Relaxed point defects in CdGa4Sb4S (R3m)

Each is one defect in a periodic cell, named by the atoms that it adds and removes. Nearby atoms may have rearranged, and its site needn't be the most stable one. Unless it was free, the lattice is the bulk crystal's, which may come from another functional.

One interstitial Al atom (AlCd7Ga28S7Sb28, charge +3), relaxed in HSE06:
71
Lattice="-8.5777 -7.4285 0 2.1444 -11.1427 0 0 -2.4762 17.4599" pbc="T T T"
S -0.071 -12.415 0.941
S -4.272 -12.305 0.941
S -2.073 -8.714 0.941
S 0.009 -4.946 0.943
S -6.16 -16.237 0.981
S -6.452 -8.364 0.982
S -4.547 -5.133 0.982
Al -6.436 -6.197 1.583
Ga -4.313 -12.362 3.259
Ga -0.016 -12.387 3.259
Ga -2.145 -8.651 3.259
Ga -0.022 -4.939 3.274
Ga -6.49 -16.068 3.358
Ga -6.443 -8.698 3.367
Ga -4.272 -4.921 3.36
Sb -6.439 -13.597 4.13
Sb -2.163 -13.593 4.133
Sb -4.257 -9.91 4.133
Sb -0.024 -9.938 4.131
Sb -2.134 -6.209 4.134
Sb -0.027 -2.489 4.135
Sb -6.438 -6.194 4.284
Ga -6.459 -13.608 6.785
Ga -2.138 -13.609 6.782
Ga -4.302 -9.91 6.785
Ga -0.014 -9.891 6.783
Ga -2.148 -6.172 6.785
Ga 0.001 -2.485 6.786
Ga -4.298 -17.328 7.041
Sb -4.29 -14.818 7.648
Sb -6.429 -11.151 7.64
Sb -2.141 -11.147 7.622
Sb -0.004 -7.433 7.623
Sb -2.139 -3.716 7.628
Sb -6.469 -18.602 7.661
Sb -4.25 -7.458 7.656
Ga -6.442 -18.579 10.308
Ga -4.29 -14.847 10.291
Ga -6.433 -11.14 10.283
Ga -2.151 -11.143 10.26
Ga -4.286 -7.432 10.303
Ga -0.004 -7.423 10.257
Ga -2.146 -3.71 10.266
Sb -6.431 -16.099 11.113
Sb -2.131 -16.101 11.123
Sb -4.279 -12.387 11.129
Sb -0.009 -12.393 11.128
Sb -6.423 -8.68 11.149
Sb -2.124 -8.68 11.116
Sb 0.005 -4.964 11.108
Ga -6.425 -16.056 13.737
Ga -2.15 -16.069 13.747
Ga -4.264 -12.379 13.748
Ga -2.115 -8.694 13.738
Ga -0.03 -4.958 13.73
Ga -0.019 -12.398 13.751
Ga -6.431 -8.668 13.783
Sb -4.282 -17.328 14.584
Sb -6.428 -13.592 14.596
Sb -4.261 -9.919 14.594
Sb 0.048 -9.926 14.599
Sb -2.155 -6.225 14.589
Sb -0.001 -2.497 14.586
Sb -2.138 -13.628 14.659
Cd -4.233 -17.065 17.276
Cd -6.422 -13.953 17.278
Cd 1.88 -13.705 17.276
Cd -4.082 -10.098 17.282
Cd -0.289 -9.728 17.281
Cd -1.849 -6.021 17.276
Cd -2.14 -13.618 17.396

One interstitial Al atom (AlCd7Ga28S7Sb28, charge +2, atomic moments summing to 0.6 μB), relaxed in HSE06:
71
Lattice="-8.5777 -7.4285 0 2.1444 -11.1427 0 0 -2.4762 17.4599" pbc="T T T"
Cd 2.132 -11.151 0.046
Cd -2.139 -11.15 0.041
Cd -4.29 -7.427 0.024
Cd -2.147 -3.69 0.042
Cd -4.295 -14.861 0.073
Cd -6.431 -11.139 0.062
Cd -0.006 -7.431 0.066
S -6.445 -16.109 0.91
S -4.28 -12.383 0.908
S -0.003 -12.376 0.905
S -6.435 -8.66 0.897
S -2.15 -8.68 0.898
S -4.283 -4.95 0.895
S -0.005 -4.943 0.898
Ga -6.452 -16.093 3.234
Ga -4.305 -12.367 3.23
Ga -0.014 -12.366 3.233
Ga -6.447 -8.651 3.221
Ga -2.166 -8.661 3.221
Ga -4.3 -4.936 3.219
Ga -0.018 -4.935 3.223
Sb -6.443 -13.623 4.076
Sb -2.151 -13.615 4.081
Sb -4.298 -9.902 4.09
Sb -0.013 -9.905 4.089
Sb -6.431 -6.19 4.082
Sb -2.151 -6.194 4.07
Sb -0.002 -2.473 4.077
Ga -4.301 -17.326 6.729
Ga -6.441 -13.612 6.724
Ga -2.173 -13.604 6.72
Ga -4.3 -9.895 6.739
Ga -0.01 -9.893 6.733
Ga -2.151 -6.204 6.708
Ga 0.012 -2.459 6.716
Sb -2.142 -3.72 7.517
Sb -6.437 -18.575 7.602
Sb -4.291 -14.865 7.604
Sb -6.433 -11.152 7.6
Sb -2.14 -11.146 7.596
Sb -4.289 -7.426 7.597
Sb 0.004 -7.427 7.598
Ga -2.144 -3.707 10.141
Ga -6.422 -18.563 10.239
Ga -4.311 -14.831 10.242
Ga -6.428 -11.107 10.233
Ga -2.175 -11.147 10.23
Ga -4.266 -7.436 10.233
Ga -0.007 -7.438 10.231
Sb -6.429 -16.103 11.134
Sb -2.143 -16.1 11.15
Sb -4.296 -12.379 11.133
Sb 0.002 -12.379 11.148
Sb -6.415 -8.656 11.124
Sb -2.127 -8.686 11.123
Sb 0.02 -4.964 11.143
Al -2.138 -3.746 12.988
Ga -6.42 -8.702 13.746
Ga -2.184 -8.652 13.744
Ga -6.441 -16.096 13.764
Ga -4.267 -12.331 13.754
Ga -0.005 -12.24 13.843
Ga 0.161 -5.039 13.843
Ga -2.321 -16.168 13.85
Sb -6.285 -13.677 14.749
Sb -2.149 -13.635 14.693
Sb -4.279 -9.899 14.708
Sb -0.013 -9.8 14.747
Sb -2.142 -6.177 14.69
Sb 0.014 -2.505 14.7
Sb -4.404 -17.429 14.758

One interstitial Al atom (AlCd7Ga28S7Sb28, charge +1), relaxed in HSE06:
71
Lattice="-8.5777 -7.4285 0 2.1444 -11.1427 0 0 -2.4762 17.4599" pbc="T T T"
Cd -6.415 -11.143 0.038
Cd -2.147 -11.149 0.01
Cd 2.141 -11.146 0.023
Cd -4.288 -7.425 0.008
Cd -2.146 -3.697 0.023
Cd -4.312 -14.872 0.061
Cd -0.002 -7.413 0.056
S -6.456 -16.108 0.927
S -4.278 -12.392 0.91
S -0.002 -12.375 0.901
S -6.429 -8.659 0.896
S -2.147 -8.677 0.895
S -4.29 -4.95 0.896
S 0.003 -4.932 0.907
Ga -6.456 -16.096 3.243
Ga -4.309 -12.373 3.225
Ga -0.016 -12.367 3.222
Ga -6.44 -8.653 3.213
Ga -2.166 -8.665 3.213
Ga -4.301 -4.939 3.216
Ga -0.017 -4.931 3.226
Sb -6.446 -13.624 4.087
Sb -2.155 -13.616 4.074
Sb -4.295 -9.908 4.091
Sb -0.017 -9.911 4.095
Sb -6.431 -6.192 4.087
Sb -2.151 -6.2 4.066
Sb 0.002 -2.465 4.072
Ga -4.298 -17.322 6.735
Ga -6.443 -13.611 6.736
Ga -2.171 -13.605 6.71
Ga -4.3 -9.897 6.739
Ga -0.013 -9.898 6.739
Ga -2.152 -6.199 6.702
Ga 0.009 -2.458 6.707
Sb -2.143 -3.715 7.498
Sb -6.432 -18.576 7.604
Sb -4.289 -14.86 7.613
Sb -2.144 -11.15 7.601
Sb -6.435 -11.147 7.608
Sb -4.287 -7.428 7.599
Sb 0 -7.43 7.599
Ga -2.146 -3.715 10.132
Ga -6.429 -18.566 10.245
Ga -6.426 -11.124 10.249
Ga -2.157 -11.14 10.241
Ga -4.28 -7.433 10.244
Ga -0.008 -7.433 10.24
Ga -4.308 -14.842 10.26
Sb -6.439 -16.106 11.141
Sb -4.281 -12.379 11.138
Sb 0.005 -12.377 11.148
Sb -6.419 -8.665 11.131
Sb -2.132 -8.677 11.135
Sb 0.015 -4.966 11.14
Sb -2.144 -16.105 11.153
Al -2.148 -3.734 12.968
Ga -6.45 -16.082 13.778
Ga -4.241 -12.335 13.769
Ga 0.024 -12.223 13.849
Ga -6.424 -8.705 13.765
Ga -2.179 -8.636 13.767
Ga 0.15 -5.055 13.848
Ga -2.339 -16.189 13.864
Sb -6.266 -13.662 14.737
Sb -2.128 -13.629 14.678
Sb -4.273 -9.895 14.699
Sb -0.01 -9.789 14.749
Sb -2.162 -6.177 14.689
Sb 0.025 -2.516 14.694
Sb -4.439 -17.433 14.76
